Relaxed structures from a DFT study of interstitial H at the Σ3 (111)[1-10] symmetric tilt grain boundary in fluorite NiSi2

They can include metastable forms and reference structures, such as a clean host or a free molecule. Learned potentials proposed many of the starting structures, and made any amorphous part.

A periodic cell (HNi70Si140), relaxed in r2SCAN with the first 14 atoms held:
211
Lattice="9.5214 -3.2983 0 7.6171 6.5966 0 0 0 32.7343" pbc="T T T"
Si 1.904 0 1.201
Si 5.713 0 1.201
Si 9.521 0 1.201
Si 3.809 3.298 1.201
Si 7.617 3.298 1.201
Si 11.426 3.298 1.201
Si 15.234 3.298 1.201
Si 1.904 0 31.534
Si 5.713 0 31.534
Si 9.521 0 31.534
Si 3.809 3.298 31.534
Si 7.617 3.298 31.534
Si 11.426 3.298 31.534
Si 15.234 3.298 31.534
Ni 3.808 -1.097 2.082
Ni 7.618 -1.1 2.079
Ni 11.426 -1.099 2.082
Ni 5.711 2.2 2.079
Ni 9.523 2.202 2.079
Ni 13.331 2.2 2.079
Ni 7.618 5.499 2.082
Si 7.618 1.101 2.649
Si 9.523 -2.198 2.66
Si 3.808 1.101 2.66
Si 11.427 1.101 2.655
Si 5.714 4.4 2.655
Si 9.522 4.401 2.66
Si 13.33 4.399 2.655
Si 3.802 -1.102 4.314
Si 7.615 -1.108 4.311
Si 11.423 -1.111 4.314
Si 5.708 2.195 4.31
Si 9.522 2.195 4.311
Si 13.328 2.193 4.31
Si 7.62 5.494 4.314
Ni 9.52 -2.205 5.119
Ni 3.807 1.095 5.118
Ni 7.616 1.094 5.092
Ni 11.426 1.089 5.105
Ni 5.714 4.396 5.105
Ni 9.521 4.393 5.119
Ni 13.324 4.393 5.104
Si 1.903 -0.006 5.847
Si 5.714 -0.006 5.827
Si 9.517 -0.004 5.828
Si 3.811 3.295 5.833
Si 7.614 3.29 5.827
Si 11.424 3.287 5.832
Si 15.228 3.294 5.832
Si 9.524 -2.212 7.435
Si 3.798 1.086 7.434
Si 7.613 1.09 7.4
Si 11.425 1.078 7.414
Si 5.717 4.397 7.414
Si 9.517 4.396 7.435
Si 13.314 4.391 7.414
Ni 1.902 -0.009 8.195
Ni 5.719 -0.01 8.168
Ni 9.514 -0.001 8.169
Ni 3.817 3.297 8.174
Ni 7.609 3.281 8.169
Ni 11.425 3.274 8.174
Ni 15.218 3.294 8.174
Si 7.62 -1.108 8.946
Si 5.71 2.184 8.946
Si 9.515 2.193 8.946
Si 3.802 -1.109 8.953
Si 11.426 -1.113 8.953
Si 13.328 2.189 8.953
Si 7.619 5.492 8.954
Si 5.72 -0.017 10.52
Si 9.514 0 10.521
Si 3.819 3.294 10.524
Si 7.603 3.277 10.521
Si 11.421 3.267 10.523
Si 15.214 3.294 10.523
Si 1.9 -0.013 10.908
Ni 3.868 -1.159 11.238
Ni 7.62 -1.105 11.248
Ni 11.428 -1.035 11.239
Ni 5.71 2.174 11.248
Ni 9.506 2.189 11.248
Ni 7.54 5.451 11.24
Ni 13.325 2.185 11.257
Si 9.517 -2.204 12.064
Si 3.81 1.082 12.064
Si 7.613 1.086 12.055
Si 11.415 1.117 12.065
Si 5.684 4.364 12.066
Si 9.511 4.382 12.064
Si 13.356 4.374 12.065
H 1.9 -0.016 12.536
Si 3.81 -1.126 13.707
Si 7.606 -1.115 13.7
Si 11.421 -1.11 13.708
Si 5.711 2.181 13.701
Si 9.514 2.174 13.701
Si 13.323 2.179 13.711
Si 7.599 5.474 13.708
Ni 9.508 -2.211 14.291
Ni 3.812 1.082 14.291
Ni 7.611 1.08 14.288
Ni 11.418 1.089 14.3
Ni 5.698 4.373 14.3
Ni 9.512 4.37 14.291
Ni 13.331 4.374 14.3
Si 1.898 -0.018 15.142
Si 5.709 -0.019 15.165
Si 9.515 -0.016 15.165
Si 3.796 3.275 15.168
Si 7.608 3.28 15.165
Si 11.418 3.288 15.167
Si 15.235 3.277 15.168
Si 1.899 -0.018 17.554
Si 5.71 -0.019 17.566
Si 9.516 -0.016 17.566
Si 3.803 3.28 17.567
Si 7.611 3.279 17.566
Si 11.422 3.281 17.567
Si 15.23 3.279 17.567
Ni 9.518 -2.218 18.444
Ni 3.804 1.079 18.444
Ni 7.613 1.08 18.447
Ni 11.421 1.08 18.447
Ni 5.708 4.378 18.447
Ni 9.516 4.378 18.444
Ni 13.326 4.378 18.447
Si 3.803 -1.119 19.02
Si 7.613 -1.119 19.023
Si 11.422 -1.12 19.02
Si 5.708 2.178 19.022
Si 9.517 2.179 19.022
Si 13.326 2.179 19.023
Si 7.613 5.478 19.02
Si 9.521 -2.21 20.674
Si 3.809 1.088 20.674
Si 7.617 1.088 20.677
Si 11.425 1.088 20.677
Si 5.713 4.386 20.676
Si 9.521 4.386 20.674
Si 13.33 4.386 20.676
Ni 3.808 -1.111 21.476
Ni 7.617 -1.111 21.477
Ni 11.426 -1.111 21.477
Ni 5.712 2.187 21.477
Ni 9.521 2.187 21.477
Ni 13.33 2.187 21.478
Ni 7.617 5.486 21.476
Si 1.904 -0.011 22.199
Si 5.713 -0.012 22.199
Si 9.522 -0.012 22.199
Si 3.808 3.287 22.199
Si 7.617 3.287 22.199
Si 11.426 3.287 22.199
Si 15.234 3.287 22.199
Si 3.808 -1.109 23.782
Si 7.616 -1.109 23.783
Si 11.425 -1.109 23.782
Si 5.712 2.19 23.783
Si 9.521 2.19 23.783
Si 13.329 2.19 23.783
Si 7.617 5.488 23.782
Ni 5.711 -0.009 24.55
Ni 9.52 -0.009 24.55
Ni 3.806 3.289 24.55
Ni 7.615 3.289 24.55
Ni 1.902 -0.009 24.55
Ni 11.424 3.289 24.55
Ni 15.233 3.289 24.55
Si 9.518 -2.208 25.317
Si 3.805 1.09 25.317
Si 7.614 1.09 25.316
Si 11.423 1.09 25.317
Si 5.71 4.388 25.317
Si 9.518 4.389 25.317
Si 13.327 4.389 25.317
Si 1.9 -0.007 26.901
Si 5.709 -0.007 26.901
Si 9.517 -0.007 26.901
Si 3.804 3.291 26.901
Si 7.613 3.291 26.9
Si 11.421 3.291 26.901
Si 15.23 3.291 26.901
Ni 9.518 -2.205 27.623
Ni 3.805 1.093 27.623
Ni 7.613 1.093 27.622
Ni 11.422 1.093 27.622
Ni 5.709 4.391 27.622
Ni 9.518 4.391 27.623
Ni 13.326 4.391 27.622
Si 3.805 -1.106 28.424
Si 7.613 -1.106 28.424
Si 11.422 -1.106 28.424
Si 5.709 2.192 28.424
Si 9.517 2.192 28.424
Si 13.326 2.192 28.424
Si 7.613 5.49 28.424
Si 9.521 -2.197 30.078
Si 3.808 1.101 30.078
Si 7.617 1.101 30.077
Si 11.425 1.101 30.077
Si 5.713 4.399 30.077
Si 9.521 4.399 30.078
Si 13.33 4.399 30.077
Ni 3.809 -1.098 30.654
Ni 7.617 -1.098 30.654
Ni 11.425 -1.098 30.654
Ni 5.713 2.2 30.654
Ni 9.521 2.2 30.654
Ni 13.33 2.2 30.653
Ni 7.617 5.498 30.654

A slab (HNi70Si140), relaxed in r2SCAN with the first 14 atoms held:
211
Lattice="9.5214 -3.2983 0 7.6171 6.5966 0 0 0 43.03" pbc="T T F"
Si 1.901 0.006 20.323
Si 5.709 0.006 20.323
Si 9.518 0.006 20.323
Si 13.326 0.006 20.323
Si 7.613 3.304 20.323
Si 11.422 3.304 20.323
Si 15.231 3.304 20.323
Si 1.901 0.006 22.709
Si 5.709 0.006 22.709
Si 9.518 0.006 22.709
Si 13.326 0.006 22.709
Si 7.613 3.304 22.709
Si 11.422 3.304 22.709
Si 15.231 3.304 22.709
Si 1.921 0.016 6.489
Si 5.73 0.016 6.489
Si 9.539 0.016 6.489
Si 13.347 0.016 6.489
Si 7.634 3.315 6.489
Si 11.443 3.315 6.489
Si 15.251 3.315 6.489
Ni 9.537 -2.181 7.196
Ni 3.824 1.117 7.196
Ni 7.633 1.117 7.196
Ni 11.441 1.117 7.196
Ni 5.729 4.415 7.196
Ni 9.537 4.415 7.196
Ni 13.346 4.415 7.196
Si 3.825 -1.081 7.888
Si 7.633 -1.081 7.888
Si 11.442 -1.081 7.888
Si 5.729 2.217 7.888
Si 9.537 2.217 7.888
Si 13.346 2.217 7.888
Si 7.633 5.515 7.888
Si 9.535 -2.185 9.477
Si 3.822 1.113 9.477
Si 7.631 1.113 9.477
Si 11.439 1.113 9.477
Si 5.726 4.411 9.477
Si 9.535 4.411 9.477
Si 13.343 4.411 9.477
Ni 3.822 -1.086 10.259
Ni 7.63 -1.086 10.259
Ni 11.439 -1.086 10.259
Ni 5.726 2.212 10.259
Ni 9.535 2.212 10.259
Ni 13.343 2.212 10.259
Ni 7.63 5.51 10.259
Si 1.916 0.013 11.03
Si 5.725 0.013 11.03
Si 9.533 0.013 11.03
Si 13.342 0.013 11.03
Si 7.629 3.311 11.03
Si 11.438 3.311 11.03
Si 15.246 3.311 11.03
Si 3.815 -1.089 12.582
Si 7.623 -1.089 12.582
Si 11.432 -1.089 12.582
Si 5.719 2.209 12.582
Si 9.528 2.209 12.582
Si 13.336 2.209 12.582
Si 7.623 5.508 12.582
Ni 1.91 0.012 13.361
Ni 5.719 0.011 13.361
Ni 9.528 0.011 13.361
Ni 13.336 0.012 13.361
Ni 7.623 3.31 13.361
Ni 11.432 3.31 13.361
Ni 15.24 3.31 13.361
Si 9.527 -2.187 14.131
Si 3.814 1.111 14.131
Si 7.622 1.111 14.131
Si 11.431 1.111 14.131
Si 5.718 4.409 14.131
Si 9.527 4.409 14.131
Si 13.335 4.409 14.131
Si 1.903 0.008 15.706
Si 5.712 0.008 15.706
Si 9.521 0.008 15.706
Si 13.329 0.008 15.706
Si 7.616 3.306 15.706
Si 11.425 3.306 15.706
Si 15.234 3.306 15.706
Ni 9.52 -2.191 16.434
Ni 3.807 1.107 16.434
Ni 7.616 1.107 16.434
Ni 11.424 1.107 16.434
Ni 5.711 4.406 16.434
Ni 9.52 4.406 16.434
Ni 13.329 4.406 16.434
Si 3.807 -1.091 17.224
Si 7.616 -1.091 17.224
Si 11.424 -1.091 17.224
Si 5.712 2.208 17.224
Si 9.52 2.208 17.224
Si 13.329 2.208 17.224
Si 7.616 5.506 17.224
Si 9.518 -2.195 18.884
Si 3.805 1.103 18.884
Si 7.614 1.103 18.884
Si 11.422 1.103 18.884
Si 5.71 4.401 18.884
Si 9.518 4.401 18.884
Si 13.327 4.401 18.884
Ni 3.806 -1.095 19.45
Ni 7.614 -1.096 19.45
Ni 11.423 -1.095 19.449
Ni 5.71 2.203 19.449
Ni 9.518 2.203 19.45
Ni 13.327 2.203 19.45
Ni 7.614 5.501 19.45
Ni 3.806 -1.096 23.583
Ni 7.614 -1.096 23.584
Ni 11.423 -1.095 23.584
Ni 5.71 2.203 23.584
Ni 9.519 2.202 23.583
Ni 13.327 2.203 23.583
Ni 7.615 5.501 23.584
Si 9.518 -2.196 24.148
Si 3.806 1.102 24.149
Si 7.614 1.103 24.149
Si 5.709 4.401 24.149
Si 9.518 4.401 24.15
Si 13.326 4.401 24.149
Si 11.423 1.103 24.15
Si 3.804 -1.09 25.808
Si 7.612 -1.09 25.81
Si 11.422 -1.09 25.81
Si 5.709 2.208 25.809
Si 9.517 2.207 25.808
Si 13.326 2.208 25.808
Si 7.613 5.506 25.81
Ni 9.517 -2.19 26.599
Ni 3.804 1.108 26.601
Ni 7.612 1.108 26.601
Ni 11.422 1.109 26.6
Ni 5.708 4.405 26.601
Ni 9.517 4.405 26.6
Ni 13.324 4.406 26.6
Si 1.901 0.007 27.326
Si 5.709 0.008 27.328
Si 9.518 0.009 27.326
Si 13.325 0.009 27.328
Si 7.614 3.307 27.329
Si 11.422 3.307 27.33
Si 15.229 3.307 27.326
Si 9.522 -2.187 28.903
Si 3.81 1.111 28.904
Si 7.618 1.112 28.904
Si 11.427 1.112 28.903
Si 5.713 4.409 28.904
Si 9.522 4.408 28.903
Si 13.329 4.41 28.903
Ni 1.906 0.01 29.669
Ni 5.715 0.011 29.674
Ni 9.524 0.013 29.669
Ni 13.33 0.012 29.674
Ni 7.619 3.311 29.674
Ni 11.427 3.31 29.679
Ni 15.234 3.31 29.669
Si 7.62 -1.089 30.447
Si 11.426 -1.089 30.447
Si 7.618 5.509 30.447
Si 3.81 -1.087 30.452
Si 5.714 2.21 30.451
Si 9.521 2.209 30.452
Si 13.333 2.209 30.452
Si 1.912 0.009 32.003
Si 5.72 0.013 32.008
Si 9.531 0.017 32.003
Si 13.335 0.012 32.008
Si 7.623 3.313 32.008
Si 11.432 3.311 32.011
Si 15.235 3.313 32.003
Ni 3.817 -1.085 32.776
Ni 7.631 -1.084 32.763
Ni 11.431 -1.092 32.764
Ni 5.72 2.213 32.77
Ni 9.527 2.214 32.776
Ni 13.337 2.211 32.776
Ni 7.62 5.516 32.764
Si 11.432 1.109 33.544
Si 9.525 4.414 33.545
Si 13.341 4.413 33.544
Si 9.528 -2.185 33.558
Si 3.817 1.114 33.559
Si 7.623 1.114 33.559
Si 5.72 4.41 33.559
Si 7.632 -1.074 35.136
Si 11.436 -1.09 35.137
Si 5.721 2.217 35.147
Si 7.616 5.518 35.137
Si 3.817 -1.087 35.171
Si 9.534 2.221 35.171
Si 13.333 2.219 35.171
Ni 9.529 -2.181 35.84
Ni 3.819 1.116 35.842
Ni 7.624 1.119 35.841
Ni 11.433 1.1 35.805
Ni 5.719 4.413 35.842
Ni 9.515 4.424 35.806
Ni 13.352 4.423 35.804
Si 1.911 0.007 36.545
Si 5.726 0.007 36.547
Si 9.539 0.02 36.544
Si 13.328 0.016 36.548
Si 7.631 3.323 36.547
Si 15.235 3.32 36.544
Si 11.434 3.315 36.598
H 11.433 3.313 38.09

A slab (HNi70Si140), relaxed in r2SCAN with the first 14 atoms held:
211
Lattice="9.5214 -3.2983 0 7.6171 6.5966 0 0 0 43.03" pbc="T T F"
Si 1.901 0.006 20.323
Si 5.709 0.006 20.323
Si 9.518 0.006 20.323
Si 13.326 0.006 20.323
Si 7.613 3.304 20.323
Si 11.422 3.304 20.323
Si 15.231 3.304 20.323
Si 1.901 0.006 22.709
Si 5.709 0.006 22.709
Si 9.518 0.006 22.709
Si 13.326 0.006 22.709
Si 7.613 3.304 22.709
Si 11.422 3.304 22.709
Si 15.231 3.304 22.709
Si 1.92 0.018 6.49
Si 5.729 0.018 6.49
Si 9.537 0.018 6.49
Si 13.346 0.018 6.49
Si 7.633 3.316 6.49
Si 11.442 3.316 6.49
Si 15.25 3.316 6.49
Ni 9.536 -2.18 7.197
Ni 3.823 1.118 7.197
Ni 7.632 1.118 7.197
Ni 11.44 1.118 7.197
Ni 5.728 4.417 7.197
Ni 9.536 4.417 7.197
Ni 13.345 4.417 7.197
Si 3.824 -1.08 7.888
Si 7.632 -1.08 7.888
Si 11.441 -1.08 7.888
Si 5.728 2.218 7.888
Si 9.536 2.218 7.888
Si 13.345 2.218 7.888
Si 7.632 5.517 7.888
Si 9.534 -2.184 9.477
Si 3.821 1.114 9.477
Si 7.63 1.114 9.477
Si 11.438 1.114 9.477
Si 5.725 4.412 9.477
Si 9.534 4.412 9.477
Si 13.342 4.412 9.477
Ni 3.821 -1.085 10.259
Ni 7.629 -1.085 10.259
Ni 11.438 -1.085 10.259
Ni 5.725 2.213 10.259
Ni 9.534 2.213 10.259
Ni 13.342 2.213 10.259
Ni 7.629 5.512 10.259
Si 1.915 0.014 11.03
Si 5.724 0.014 11.03
Si 9.532 0.014 11.03
Si 13.341 0.014 11.03
Si 7.628 3.312 11.03
Si 11.437 3.312 11.03
Si 15.245 3.312 11.03
Si 3.814 -1.088 12.582
Si 7.623 -1.088 12.582
Si 11.431 -1.088 12.582
Si 5.718 2.21 12.582
Si 9.527 2.21 12.582
Si 13.335 2.21 12.582
Si 7.623 5.509 12.582
Ni 1.91 0.012 13.361
Ni 5.718 0.012 13.361
Ni 9.527 0.012 13.361
Ni 13.335 0.012 13.361
Ni 7.622 3.311 13.361
Ni 11.431 3.311 13.361
Ni 15.239 3.311 13.361
Si 9.526 -2.186 14.131
Si 3.813 1.112 14.131
Si 7.622 1.112 14.131
Si 11.43 1.112 14.131
Si 5.717 4.41 14.131
Si 9.526 4.41 14.131
Si 13.334 4.41 14.131
Si 1.903 0.009 15.705
Si 5.712 0.009 15.706
Si 9.52 0.009 15.706
Si 13.329 0.009 15.706
Si 7.616 3.307 15.706
Si 11.424 3.307 15.706
Si 15.233 3.307 15.706
Ni 9.519 -2.19 16.434
Ni 3.807 1.108 16.434
Ni 7.615 1.108 16.434
Ni 11.424 1.108 16.434
Ni 5.711 4.406 16.434
Ni 9.519 4.406 16.434
Ni 13.328 4.406 16.434
Si 3.807 -1.09 17.224
Si 7.615 -1.09 17.224
Si 11.424 -1.09 17.224
Si 5.711 2.208 17.224
Si 9.52 2.208 17.224
Si 13.328 2.208 17.224
Si 7.615 5.506 17.224
Si 9.518 -2.195 18.884
Si 3.805 1.103 18.884
Si 7.614 1.103 18.884
Si 11.422 1.103 18.884
Si 5.71 4.401 18.884
Si 9.518 4.401 18.884
Si 13.327 4.401 18.884
Ni 3.806 -1.096 19.449
Ni 7.614 -1.095 19.449
Ni 11.423 -1.095 19.449
Ni 5.71 2.203 19.449
Ni 9.518 2.203 19.449
Ni 13.327 2.203 19.449
Ni 7.614 5.501 19.449
Ni 3.806 -1.095 23.583
Ni 7.614 -1.096 23.584
Ni 11.422 -1.096 23.583
Ni 5.709 2.203 23.584
Ni 9.518 2.203 23.584
Ni 13.327 2.203 23.583
Ni 7.614 5.501 23.583
Si 9.518 -2.196 24.149
Si 3.805 1.103 24.149
Si 7.614 1.102 24.148
Si 11.423 1.102 24.149
Si 5.71 4.401 24.149
Si 9.519 4.401 24.149
Si 13.327 4.401 24.149
Si 3.808 -1.09 25.808
Si 7.617 -1.09 25.809
Si 11.424 -1.09 25.808
Si 5.711 2.208 25.81
Si 9.521 2.209 25.81
Si 13.329 2.208 25.809
Si 7.616 5.506 25.808
Ni 9.521 -2.192 26.6
Ni 3.806 1.108 26.6
Ni 7.616 1.108 26.599
Ni 11.425 1.108 26.6
Ni 5.711 4.407 26.601
Ni 9.521 4.407 26.6
Ni 13.329 4.406 26.6
Si 1.904 0.009 27.329
Si 5.712 0.009 27.325
Si 9.522 0.008 27.325
Si 13.33 0.008 27.328
Si 7.618 3.308 27.325
Si 11.425 3.307 27.328
Si 15.235 3.307 27.328
Si 9.528 -2.187 28.902
Si 3.814 1.112 28.902
Si 7.624 1.112 28.902
Si 11.433 1.112 28.903
Si 5.719 4.411 28.903
Si 9.529 4.411 28.902
Si 13.336 4.41 28.903
Ni 1.912 0.013 29.678
Ni 5.719 0.013 29.668
Ni 9.53 0.011 29.668
Ni 13.338 0.012 29.674
Ni 7.626 3.313 29.669
Ni 11.432 3.311 29.673
Ni 15.242 3.312 29.674
Si 7.625 -1.086 30.446
Si 5.722 2.21 30.446
Si 9.528 2.21 30.446
Si 13.338 2.211 30.45
Si 3.818 -1.088 30.451
Si 11.434 -1.086 30.451
Si 7.624 5.508 30.451
Si 1.918 0.014 32.01
Si 5.722 0.016 32.002
Si 9.537 0.01 32.002
Si 13.345 0.014 32.007
Si 7.634 3.317 32.002
Si 11.438 3.312 32.007
Si 15.247 3.314 32.007
Ni 3.823 -1.086 32.775
Ni 7.628 -1.079 32.762
Ni 11.442 -1.084 32.775
Ni 5.734 2.215 32.762
Ni 9.534 2.208 32.763
Ni 13.345 2.214 32.768
Ni 7.631 5.513 32.775
Si 9.533 -2.181 33.543
Si 3.828 1.116 33.543
Si 9.536 4.409 33.543
Si 7.632 1.115 33.556
Si 11.441 1.115 33.558
Si 5.726 4.413 33.557
Si 13.345 4.411 33.558
Si 7.624 -1.077 35.135
Si 5.736 2.225 35.134
Si 9.54 2.209 35.135
Si 13.346 2.218 35.145
Si 3.819 -1.078 35.17
Si 11.442 -1.086 35.17
Si 7.638 5.52 35.17
Ni 9.522 -2.171 35.804
Ni 3.839 1.126 35.803
Ni 7.632 1.118 35.839
Ni 11.444 1.117 35.84
Ni 5.728 4.419 35.839
Ni 9.537 4.4 35.804
Ni 13.344 4.414 35.84
Si 5.721 0.023 36.542
Si 9.537 0.008 36.544
Si 3.83 3.307 36.545
Si 7.643 3.32 36.542
Si 11.432 3.316 36.546
Si 15.256 3.325 36.545
Si 1.921 0.018 36.597
H 1.918 0.016 38.088
